Relaxed point defects in BiInSe2 (C2/m)

Each is one defect in a periodic cell, named by the atoms that it adds and removes. Nearby atoms may have rearranged, and its site needn't be the most stable one. Unless it was free, the lattice is the bulk crystal's, which may come from another functional.

One In vacancy (Bi16In15Se32), relaxed in r2SCAN+rVV10:
63
Lattice="0.2755 8.2313 -6.7082 0.2755 -8.2313 -6.7082 -17.9965 0 12.8564" pbc="T T T"
Se -1.124 0 -11.375
In 0.355 -1.999 -10.185
In 0.355 1.999 -10.185
Se -1.131 -2.027 -7.926
Se -1.131 2.027 -7.926
In 0.276 -4.086 -6.708
In 0.276 0 -6.708
In 0.276 4.086 -6.708
Se -6.998 0 -5.773
Bi -4.101 -4.076 -4.465
Se -1.336 -4.069 -4.476
Bi -4.101 4.076 -4.465
Se -1.336 4.069 -4.476
Se -1.367 0 -4.433
Bi -4.074 0 -4.121
In -8.52 0 -3.554
Bi -13.13 0 -3.084
Se -7.101 -6.179 -2.488
Se -7.095 -2.088 -2.466
Se -7.095 2.088 -2.466
Se -7.101 6.179 -2.488
Bi -4.35 -6.014 -2.007
Bi -4.35 6.014 -2.007
Bi -4.121 -2.23 -1.906
Bi -4.121 2.23 -1.906
Se -10.2 -4.135 -1.474
Se -10.196 0 -1.463
Se -10.2 4.135 -1.474
Se -1.446 -2.097 -1.145
Se -1.446 2.097 -1.145
In -8.723 -6.192 -0.28
In -8.723 -2.054 -0.28
In -8.723 2.054 -0.28
In -8.723 6.192 -0.28
Se -15.999 -2.097 0.585
Se -15.999 2.097 0.585
Se -7.246 -4.135 0.914
Se -7.249 0 0.903
Se -7.246 4.135 0.914
Bi -13.324 -2.23 1.346
Bi -13.324 2.23 1.346
Bi -13.095 -6.014 1.447
Bi -13.095 6.014 1.447
Se -10.345 -6.179 1.928
Se -10.35 -2.088 1.906
Se -10.35 2.088 1.906
Se -10.345 6.179 1.928
Bi -4.316 0 2.524
In -8.925 0 2.994
In -8.86 -4.116 3.074
In -8.86 4.116 3.074
Bi -13.372 0 3.561
Se -16.109 -4.069 3.916
Bi -13.344 -4.076 3.905
Se -16.078 0 3.873
Se -16.109 4.069 3.916
Bi -13.344 4.076 3.905
Se -10.447 0 5.213
Se -16.314 -2.027 7.366
Se -16.314 2.027 7.366
In -17.801 -1.999 9.625
In -17.801 1.999 9.625
Se -16.322 0 10.815

One Se vacancy (Bi16In16Se31), relaxed in r2SCAN+rVV10:
63
Lattice="0.2755 8.2313 -6.7082 0.2755 -8.2313 -6.7082 -17.9965 0 12.8564" pbc="T T T"
Se -0.963 0 -11.838
In 0.339 -2.184 -10.866
In 0.339 2.184 -10.866
Se -1.024 -1.981 -8.608
Se -1.024 1.981 -8.608
Se -1.308 -4.005 -5.166
Se -7.033 0 -5.218
Se -1.308 4.005 -5.166
Se -1.292 0 -5.073
Bi -4.237 -4.068 -4.686
Bi -4.237 4.068 -4.686
Bi -4.227 0 -4.594
Se -10.047 -2.049 -4.201
Se -10.047 2.049 -4.201
In -8.605 -4.126 -3.022
In -8.555 0 -3.001
In -8.605 4.126 -3.022
Bi -4.26 -6.217 -2.479
Bi -4.26 6.217 -2.479
Bi -4.192 -2.081 -2.322
Bi -4.192 2.081 -2.322
Se -7.101 -6.182 -1.994
Se -7.101 6.182 -1.994
Se -7.141 -2.072 -1.899
Se -7.141 2.072 -1.899
Se -1.337 -2.082 -1.844
Bi -12.964 0 -1.83
Se -1.337 2.082 -1.844
Se -10.28 -4.164 -0.931
Se -10.259 0 -0.908
Se -10.28 4.164 -0.931
Se -15.902 -2.073 0.021
Se -15.902 2.073 0.021
In -8.821 -6.225 0.192
In -8.821 6.225 0.192
In -8.813 -2.137 0.255
In -8.813 2.137 0.255
Se -7.368 0 1.424
Se -7.357 -4.189 1.459
Se -7.357 4.189 1.459
Bi -13.114 -2.101 1.804
Bi -13.114 2.101 1.804
Bi -4.539 0 1.902
Bi -13.025 -6.302 2.528
Se -10.358 -2.054 2.455
Se -10.358 2.054 2.455
Bi -13.025 6.302 2.528
Se -16.056 -4.105 3.301
Se -16.056 4.105 3.301
In -8.911 0 3.647
Bi -14.11 0 3.677
Bi -13.438 -3.864 4.285
Bi -13.438 3.864 4.285
In -17.585 -4.064 5.528
In -17.585 4.064 5.528
In -17.687 0 5.634
Se -10.511 0 5.792
Se -16.141 -2.007 6.624
Se -16.141 2.007 6.624
In -17.725 -1.992 8.824
In -17.725 1.992 8.824
Se -16.221 0 10.092
In -17.885 0 12.231

One Bi vacancy (Bi15In16Se32), relaxed in r2SCAN+rVV10:
63
Lattice="0.2755 8.2313 -6.7082 0.2755 -8.2313 -6.7082 -17.9965 0 12.8564" pbc="T T T"
Se -1.034 0 -11.212
Se -1.174 -2.086 -7.93
Se -1.174 2.086 -7.93
In 0.245 -4.087 -6.738
In 0.245 4.087 -6.738
Se -6.976 0 -5.553
Bi -4.194 0 -4.891
Bi -4.175 -4.165 -4.799
Bi -4.175 4.165 -4.799
Se -1.24 0 -4.584
Se -1.257 -4.184 -4.498
Se -1.257 4.184 -4.498
In -8.62 -4.129 -3.383
In -8.544 0 -3.363
In -8.62 4.129 -3.383
Bi -13.076 0 -3.139
Bi -4.343 -2.037 -2.542
Bi -4.343 2.037 -2.542
Bi -4.4 -6.156 -2.411
Bi -4.4 6.156 -2.411
Se -7.148 -6.199 -2.277
Se -7.06 -2.071 -2.255
Se -7.06 2.071 -2.255
Se -7.148 6.199 -2.277
Se -1.349 -2.074 -1.277
Se -1.349 2.074 -1.277
Se -10.148 -4.092 -1.186
Se -10.111 0 -1.196
Se -10.148 4.092 -1.186
In -8.802 -6.177 -0.041
In -8.771 -2.058 0.019
In -0.06 0 -0.046
In -8.771 2.058 0.019
In -8.802 6.177 -0.041
Se -15.987 -1.996 0.528
Se -15.987 1.996 0.528
Bi -13.266 -1.637 1.077
Bi -13.266 1.637 1.077
Se -7.254 -4.112 1.175
Se -7.297 0 1.225
Se -7.254 4.112 1.175
Bi -13.131 -5.952 1.431
Bi -13.131 5.952 1.431
Bi -4.5 0 1.982
Se -10.313 -6.173 2.202
Se -10.439 -2.069 2.161
Se -10.439 2.069 2.161
Se -10.313 6.173 2.202
In -17.458 -1.947 2.838
In -17.458 1.947 2.838
In -9.056 0 3.317
Bi -13.359 -3.592 3.494
Bi -13.359 3.592 3.494
Se -16.01 -4.076 3.866
Se -16.01 4.076 3.866
Se -15.96 0 4
Se -10.486 0 5.563
In -17.701 0 6.019
Se -16.187 -2.113 7.255
Se -16.187 2.113 7.255
In -17.788 -2.076 9.39
In -17.788 2.076 9.39
Se -16.309 0 10.542
